Relaxed surfaces of Cs2S9Sc6 (P-31m)

Miller indices refer to the conventional cell with roughly a = 6.5 Å, c = 22.3 Å. A slab's termination, or an adsorbate's site, needn't be the most stable one. Unless it was free, the lattice is the bulk crystal's, which may come from another functional.

A (11-22) slab (16 Cs, 72 S and 48 Sc atoms), relaxed in r2SCAN+rVV10 with the first 50 atoms held:
136
Lattice="11.2065 0 0 0 23.3564 0 0 0 28.6361" pbc="T T F"
Sc 0 5.1 12.785
Sc 3.735 5.1 12.786
Sc 7.471 5.1 12.786
Sc 1.868 16.688 12.812
Sc 5.603 16.688 12.812
Sc 9.339 16.688 12.812
Cs 5.603 0.896 12.875
Sc 1.868 8.461 12.939
Sc 5.603 8.461 12.939
Sc 9.339 8.461 12.939
Cs 0 12.574 12.875
Cs 3.735 12.574 12.875
Cs 7.471 12.574 12.875
Sc 0 20.049 12.965
Sc 3.735 20.049 12.965
Sc 7.471 20.049 12.965
S 1.871 4.166 14.175
S 5.603 4.167 14.18
S 9.336 4.166 14.175
S 0 15.664 14.229
S 3.735 15.664 14.229
S 7.471 15.664 14.229
S 0 7.262 14.407
S 3.735 7.262 14.407
S 7.471 7.262 14.407
S 1.868 18.783 14.452
S 5.603 18.783 14.452
S 9.339 18.783 14.452
S 1.868 10.381 14.63
S 5.603 10.381 14.63
S 9.339 10.381 14.63
S 0 21.878 14.679
S 3.733 21.879 14.684
S 7.474 21.879 14.684
Sc 1.868 5.996 15.894
Sc 5.603 5.996 15.894
Sc 9.338 5.996 15.894
Sc 0 17.584 15.92
Sc 3.736 17.584 15.92
Sc 7.471 17.584 15.92
Cs 0 1.792 15.984
Sc 0 9.357 16.047
Sc 3.736 9.357 16.047
Sc 7.471 9.357 16.047
Cs 1.868 13.471 15.984
Cs 5.603 13.471 15.984
Cs 9.339 13.471 15.984
Sc 1.868 20.945 16.073
Sc 5.603 20.945 16.074
Sc 9.338 20.945 16.073
S 1.869 8.544 8.294
S 5.603 8.543 8.294
S 9.338 8.544 8.294
S 0 5.322 8.375
S 3.736 5.325 8.379
S 7.471 5.325 8.379
S 1.871 16.929 8.393
S 9.335 16.929 8.393
S 5.603 16.968 8.404
S 0 20.228 8.393
S 3.716 20.322 8.429
S 7.491 20.322 8.429
Cs 1.868 11.509 9.297
Cs 5.603 11.506 9.299
Cs 9.339 11.509 9.297
Sc 0 7.602 9.493
Sc 3.737 7.6 9.496
Sc 7.47 7.6 9.496
Sc 1.889 19.318 9.523
Sc 9.318 19.318 9.523
Sc 5.603 19.388 9.502
Sc 1.868 4.446 9.768
Sc 5.603 4.427 9.758
Sc 9.338 4.446 9.768
Sc 0 16.099 9.758
Sc 3.742 16.108 9.755
Sc 7.465 16.108 9.755
Cs 0 23.256 9.833
S 1.87 14.751 11.045
S 5.603 14.75 11.038
S 9.337 14.751 11.045
S 0 3.271 11.104
S 3.73 3.273 11.11
S 7.477 3.273 11.11
S 1.868 6.408 11.344
S 5.603 6.4 11.344
S 9.338 6.408 11.344
S 0 17.91 11.432
S 3.733 17.917 11.434
S 7.474 17.917 11.434
S 0 9.444 11.485
S 3.736 9.444 11.487
S 7.471 9.444 11.487
S 1.868 20.924 11.607
S 5.603 20.935 11.622
S 9.338 20.924 11.607
Cs 5.603 2.219 17.055
S 1.868 8.112 17.227
S 5.603 8.112 17.227
S 9.338 8.112 17.227
S 0 19.642 17.277
S 3.754 19.623 17.3
S 7.452 19.623 17.3
S 0 5.123 17.4
S 3.738 5.125 17.412
S 7.468 5.125 17.412
S 1.846 16.532 17.483
S 5.603 16.5 17.477
S 9.361 16.532 17.483
S 0 11.352 18.054
S 3.739 11.384 18.07
S 7.468 11.384 18.07
S 1.89 22.7 18.135
S 9.316 22.7 18.135
S 5.603 22.509 18.291
Sc 0 7.197 18.825
Sc 3.736 7.212 18.831
Sc 7.47 7.212 18.831
Sc 1.871 18.68 18.796
Sc 9.335 18.68 18.796
Sc 1.869 9.921 18.888
Sc 5.603 9.916 18.888
Sc 9.337 9.921 18.888
Sc 5.603 18.599 18.864
Sc 0 21.381 18.984
Sc 3.655 21.273 19.089
Sc 7.551 21.273 19.089
Cs 3.64 14.641 19.515
Cs 7.567 14.641 19.515
S 1.864 7.952 20.421
S 5.603 7.957 20.428
S 9.342 7.952 20.421
Cs 0 15.935 20.512
S 3.719 19.072 20.494
S 7.487 19.072 20.494
S 0 19.252 20.472

A (10-10) slab (8 Cs, 36 S and 24 Sc atoms), relaxed in r2SCAN+rVV10:
68
Lattice="6.4701 0 0 0 22.4424 0 0 0 25.7247" pbc="T T F"
Cs 0 11.221 7.384
S 2.484 3.102 8.004
S 4.101 8.456 7.957
S 2.369 13.986 7.957
S 3.986 19.34 8.004
S 0.06 5.722 8.255
S 6.41 16.72 8.255
Sc 4.512 4.184 8.601
Sc 2.142 7.15 8.564
Sc 4.328 15.292 8.564
Sc 1.958 18.259 8.601
Cs 3.235 11.221 9.746
Cs 3.235 0 9.86
Sc 5.333 7.35 9.936
Sc 1.137 15.092 9.936
Sc 1.264 4.018 9.954
S 0.995 8.735 10.006
S 5.475 13.707 10.006
Sc 5.206 18.425 9.954
S 5.588 2.703 10.147
S 0.882 19.739 10.147
S 3.311 5.702 10.223
S 3.159 16.74 10.223
S 2.291 2.767 11.894
S 0.046 5.735 11.9
S 4.293 8.674 11.885
Cs 0 11.221 11.926
S 2.177 13.768 11.885
S 6.424 16.708 11.9
S 4.179 19.675 11.894
Sc 4.428 4.075 12.029
Sc 2.152 7.296 11.982
Sc 4.318 15.146 11.982
Sc 2.042 18.367 12.029
Sc 1.193 4.075 13.695
Sc 5.387 7.296 13.742
Sc 1.083 15.146 13.742
Sc 5.277 18.367 13.695
S 5.526 2.767 13.831
S 3.281 5.735 13.824
S 1.058 8.674 13.84
Cs 3.235 11.221 13.798
S 5.412 13.768 13.84
S 3.189 16.708 13.824
S 0.944 19.675 13.831
S 0.076 5.702 15.502
S 6.394 16.74 15.502
S 2.353 2.703 15.578
S 4.117 19.739 15.578
S 4.23 8.735 15.718
S 2.24 13.707 15.718
Sc 4.499 4.018 15.771
Sc 2.098 7.35 15.789
Sc 4.372 15.092 15.789
Sc 1.971 18.425 15.771
Cs 0 0 15.865
Cs 0 11.221 15.979
Sc 1.277 4.184 17.124
Sc 5.193 18.259 17.124
Sc 5.377 7.15 17.161
Sc 1.093 15.292 17.161
S 3.295 5.722 17.47
S 3.175 16.72 17.47
S 5.719 3.102 17.72
S 0.751 19.34 17.72
S 0.866 8.456 17.768
S 5.604 13.986 17.768
Cs 3.235 11.221 18.341
